Relaxed structures from a DFT study of these cases:
- Cl in place of one W atom 3.1 Å below the Si-terminated tetragonal WSi2(112) surface
- Cl in place of one W atom 5.1 Å below the Si-terminated tetragonal WSi2(112) surface

They can include metastable forms, forms that only their symmetry keeps from distorting, and reference structures, such as a clean host or a free molecule. Many lattices were held, and may come from another functional. Learned potentials proposed many of the starting structures, and made any amorphous part.

A slab (1 Cl, 48 Si and 19 W atoms), relaxed in rev-vdW-DF2 with the first 20 atoms held:
68
Lattice="9.1245 0 0 -4.5622 9.0855 0 0 0 24" pbc="T T F"
Si 2.281 3.577 5.5
Si 6.843 3.577 5.5
Si -2.281 8.12 5.5
Si 2.281 8.12 5.5
Si 0 2.423 6.17
Si 4.562 2.423 6.17
Si 0 6.966 6.17
Si 4.562 6.966 6.17
W 2.281 1.302 6.821
W 6.843 1.302 6.821
W -2.281 5.844 6.821
W 2.281 5.844 6.821
Si 0 0.18 7.473
Si 4.562 0.18 7.473
Si 0 4.723 7.473
Si 4.562 4.723 7.473
Si 2.281 3.569 8.143
Si 6.843 3.569 8.143
Si -2.281 8.111 8.143
Si 2.281 8.111 8.143
W -0.004 2.436 8.816
W 4.567 2.437 8.817
W -0.003 6.981 8.81
W 4.564 6.983 8.809
Si 2.281 1.301 9.42
Si 6.842 1.296 9.42
Si -2.282 5.846 9.418
Si 2.28 5.847 9.441
Si 0.002 0.153 10.115
Si 4.56 0.152 10.11
Si 0.007 4.7 10.106
Si 4.559 4.7 10.107
W 2.286 3.56 10.76
W 6.845 3.567 10.779
W -2.282 8.117 10.778
W 2.28 8.107 10.773
Si 0.006 2.431 11.442
Si -0.002 6.976 11.447
Si 4.552 6.976 11.437
Si 4.556 2.433 11.454
Si 2.284 1.313 12.113
Si 6.849 1.288 12.107
Si -2.281 5.853 12.102
Si 2.278 5.836 12.169
W -0.016 4.697 12.711
W 4.578 4.71 12.719
W -0.018 0.142 12.76
W 4.587 0.152 12.75
Si 2.291 3.636 13.35
Si 6.838 3.554 13.351
Si -2.298 8.097 13.37
Si 2.246 8.087 13.351
Si 0.03 2.497 14.127
Si 4.596 2.44 14.189
Si 0.027 6.928 14.22
Si 4.561 6.924 14.173
W 2.31 1.292 14.647
W 6.868 1.276 14.667
W -2.294 5.782 14.662
Si 4.561 4.697 15.336
Si 4.646 0.204 15.394
Si 0.114 0.404 15.401
Si 0.204 4.837 15.367
Si 2.937 7.937 15.702
Si 7.069 3.494 15.815
Si 2.389 3.569 15.811
Si -1.967 8.019 15.822
Cl 2.483 7.245 17.622

A slab (1 Cl, 48 Si and 19 W atoms), relaxed in rev-vdW-DF2 with the first 20 atoms held:
68
Lattice="9.1245 0 0 -4.5622 9.0855 0 0 0 24" pbc="T T F"
Si 2.281 3.577 5.5
Si 6.843 3.577 5.5
Si -2.281 8.12 5.5
Si 2.281 8.12 5.5
Si 0 2.423 6.17
Si 4.562 2.423 6.17
Si 0 6.966 6.17
Si 4.562 6.966 6.17
W 2.281 1.302 6.821
W 6.843 1.302 6.821
W -2.281 5.844 6.821
W 2.281 5.844 6.821
Si 0 0.18 7.473
Si 4.562 0.18 7.473
Si 0 4.723 7.473
Si 4.562 4.723 7.473
Si 2.281 3.569 8.143
Si 6.843 3.569 8.143
Si -2.281 8.111 8.143
Si 2.281 8.111 8.143
W 0 2.425 8.778
W 4.563 2.435 8.82
W 0 6.978 8.814
W 4.562 6.992 8.795
Si 2.288 1.293 9.426
Si 6.836 1.293 9.425
Si -2.287 5.846 9.423
Si 2.286 5.845 9.424
Si 0.002 0.129 10.1
Si 4.565 0.142 10.13
Si 4.563 4.728 10.114
Si 0.002 4.707 10.2
W 2.316 3.568 10.724
W 6.81 3.568 10.724
W -2.276 8.108 10.779
W 2.277 8.108 10.778
Si 0.001 2.385 11.318
Si 4.563 2.436 11.461
Si 0 6.977 11.481
Si 4.562 6.993 11.484
Si 2.242 1.34 12.144
Si 6.885 1.339 12.141
Si -2.183 5.797 12.133
Si 2.187 5.798 12.132
W 0.001 0.151 12.738
W 4.564 0.159 12.746
W 4.564 4.718 12.732
Cl 0.007 3.827 13.167
Si 2.412 3.576 13.358
Si 6.716 3.577 13.354
Si -2.284 8.108 13.377
Si 2.287 8.107 13.376
Si 0.002 7.037 14.224
Si 4.565 6.955 14.163
Si 4.564 2.478 14.317
W 2.266 1.285 14.705
W 6.867 1.285 14.701
W -2.296 5.83 14.71
W 2.305 5.832 14.709
Si 0.002 2.378 14.999
Si -0.004 0.019 15.356
Si 4.56 0.166 15.369
Si 4.561 4.753 15.379
Si 0.003 4.889 15.526
Si 2.236 3.543 15.895
Si 6.843 3.539 15.89
Si -2.276 8.044 15.94
Si 2.225 8.043 15.938

A slab (1 Cl, 48 Si and 19 W atoms), relaxed in rev-vdW-DF2 with the first 20 atoms held:
68
Lattice="9.1245 0 0 -4.5622 9.0855 0 0 0 24" pbc="T T F"
Si 2.281 3.577 5.5
Si 6.843 3.577 5.5
Si -2.281 8.12 5.5
Si 2.281 8.12 5.5
Si 0 2.423 6.17
Si 4.562 2.423 6.17
Si 0 6.966 6.17
Si 4.562 6.966 6.17
W 2.281 1.302 6.821
W 6.843 1.302 6.821
W -2.281 5.844 6.821
W 2.281 5.844 6.821
Si 0 0.18 7.473
Si 4.562 0.18 7.473
Si 0 4.723 7.473
Si 4.562 4.723 7.473
Si 2.281 3.569 8.143
Si 6.843 3.569 8.143
Si -2.281 8.111 8.143
Si 2.281 8.111 8.143
W 0.003 2.428 8.791
W 4.561 2.44 8.838
W 0.002 6.982 8.819
W 4.56 6.986 8.808
Si 2.281 1.299 9.419
Si 6.85 1.29 9.417
Si -2.282 5.843 9.4
Si 2.281 5.84 9.423
Si 4.57 0.137 10.123
Si 0.006 0.152 10.11
Si 4.559 4.72 10.117
Si -0.003 4.701 10.213
W 6.841 3.557 10.741
W 2.279 3.568 10.779
W -2.279 8.115 10.772
W 2.289 8.107 10.78
Si 0.016 2.421 11.353
Si 4.571 2.421 11.449
Si 0.008 6.982 11.468
Si 4.552 7.002 11.467
Si -2.284 5.852 12.028
Si 2.274 1.307 12.126
Si 6.901 1.286 12.102
Si 2.178 5.791 12.145
W 4.589 0.154 12.746
W 4.594 4.7 12.725
W 0.022 0.182 12.762
Si 6.636 3.412 13.338
Si 2.409 3.581 13.34
Si -2.237 8.088 13.387
Si 2.3 8.087 13.376
Cl -0.391 4.351 13.508
Si 4.63 6.949 14.123
Si 4.541 2.436 14.269
Si 0.063 7.136 14.379
W -2.201 5.771 14.608
W 6.874 1.247 14.699
W 2.305 1.264 14.673
W 2.356 5.817 14.708
Si 0.006 2.278 14.95
Si 4.56 0.183 15.424
Si 4.588 4.816 15.38
Si -4.517 9.063 15.396
Si 0.085 4.903 15.747
Si 2.094 3.492 15.873
Si 2.264 8.023 15.944
Si 6.438 3.414 16.003
Si -2.297 7.943 16.022

A slab (1 Cl, 48 Si and 19 W atoms), relaxed in rev-vdW-DF2 with the first 20 atoms held:
68
Lattice="9.1245 0 0 -4.5622 9.0855 0 0 0 24" pbc="T T F"
Si 2.281 3.577 5.5
Si 6.843 3.577 5.5
Si -2.281 8.12 5.5
Si 2.281 8.12 5.5
Si 0 2.423 6.17
Si 4.562 2.423 6.17
Si 0 6.966 6.17
Si 4.562 6.966 6.17
W 2.281 1.302 6.821
W 6.843 1.302 6.821
W -2.281 5.844 6.821
W 2.281 5.844 6.821
Si 0 0.18 7.473
Si 4.562 0.18 7.473
Si 0 4.723 7.473
Si 4.562 4.723 7.473
Si 2.281 3.569 8.143
Si 6.843 3.569 8.143
Si -2.281 8.111 8.143
Si 2.281 8.111 8.143
W -0.003 2.437 8.824
W 4.565 2.437 8.824
W -0.031 6.983 8.776
W 4.593 6.985 8.777
Si 2.28 5.778 9.301
Si 2.28 1.292 9.422
Si 6.843 1.291 9.434
Si -2.282 5.842 9.429
Si 4.646 0.131 10.141
Si 9.04 0.13 10.141
Si 0.013 4.738 10.121
Si 4.55 4.738 10.12
W 2.282 3.583 10.765
W 6.843 3.571 10.771
W -2.281 8.136 10.765
Cl 2.281 7.348 11.139
Si 0.002 2.454 11.476
Si 4.562 2.454 11.476
Si -0.143 7.027 11.492
Si 4.709 7.025 11.493
Si 6.845 1.25 12.1
Si 2.281 1.299 12.096
Si -2.28 5.828 12.13
Si 2.281 5.572 12.291
W 0.018 0.196 12.779
W 4.547 0.198 12.778
W -0.01 4.716 12.751
W 4.573 4.716 12.754
Si 6.847 3.537 13.359
Si -2.28 8.103 13.38
Si 2.284 3.474 13.461
Si 2.281 8.183 13.531
Si -0.012 2.484 14.291
Si 4.563 2.483 14.294
Si 0.003 7.03 14.294
Si 4.555 7.031 14.292
W 2.285 1.26 14.687
W 6.849 1.331 14.72
W -2.279 5.821 14.691
W 2.283 5.827 14.711
Si -0.025 0.185 15.406
Si 4.565 0.182 15.403
Si -0.018 4.734 15.384
Si 4.53 4.737 15.387
Si 6.684 3.516 15.902
Si -2.372 8.026 15.901
Si 2.118 3.488 15.987
Si 2.2 8.058 16.023

A slab (1 Cl, 48 Si and 19 W atoms), relaxed in rev-vdW-DF2 with the first 20 atoms held:
68
Lattice="9.1245 0 0 -4.5622 9.0855 0 0 0 24" pbc="T T F"
Si 2.281 3.577 5.5
Si 6.843 3.577 5.5
Si -2.281 8.12 5.5
Si 2.281 8.12 5.5
Si 0 2.423 6.17
Si 4.562 2.423 6.17
Si 0 6.966 6.17
Si 4.562 6.966 6.17
W 2.281 1.302 6.821
W 6.843 1.302 6.821
W -2.281 5.844 6.821
W 2.281 5.844 6.821
Si 0 0.18 7.473
Si 4.562 0.18 7.473
Si 0 4.723 7.473
Si 4.562 4.723 7.473
Si 2.281 3.569 8.143
Si 6.843 3.569 8.143
Si -2.281 8.111 8.143
Si 2.281 8.111 8.143
W 0.01 2.425 8.846
W 4.551 2.426 8.848
W -0.022 6.965 8.815
W 4.584 6.964 8.815
Si 6.842 1.555 9.302
Si 2.28 1.311 9.428
Si 2.281 5.886 9.438
Si -2.281 5.841 9.46
Si 0.15 0.136 10.149
Si 0.005 4.705 10.137
Si 4.558 4.705 10.136
Si 4.409 0.137 10.151
Cl 2.28 8.876 10.452
W 2.28 3.58 10.78
W 6.843 3.566 10.819
W -2.282 8.096 10.809
Si -0.011 2.42 11.504
Si 4.574 2.42 11.503
Si 0.07 7.022 11.48
Si 4.494 7.022 11.477
Si 2.281 1.303 12.136
Si -2.282 5.853 12.139
Si 2.283 5.85 12.119
Si 6.845 1.392 12.324
W 0.027 0.173 12.829
W 4.535 0.173 12.83
W 0 4.72 12.765
W 4.562 4.718 12.764
Si 2.285 8.086 13.288
Si 2.283 3.566 13.361
Si 6.849 3.608 13.423
Si -2.279 8.08 13.398
Si -0.007 2.483 14.316
Si 4.55 2.486 14.303
Si -0.021 6.999 14.285
Si 4.556 7.005 14.298
W 2.286 1.276 14.692
W -2.279 5.809 14.729
W 2.284 5.796 14.689
W 6.847 1.299 14.785
Si -0.022 4.739 15.405
Si 4.517 4.734 15.404
Si -0.037 0.193 15.453
Si 4.523 0.202 15.454
Si 2.059 8.003 15.795
Si 2.096 3.481 15.879
Si 6.637 3.496 15.913
Si -2.496 8.027 15.905
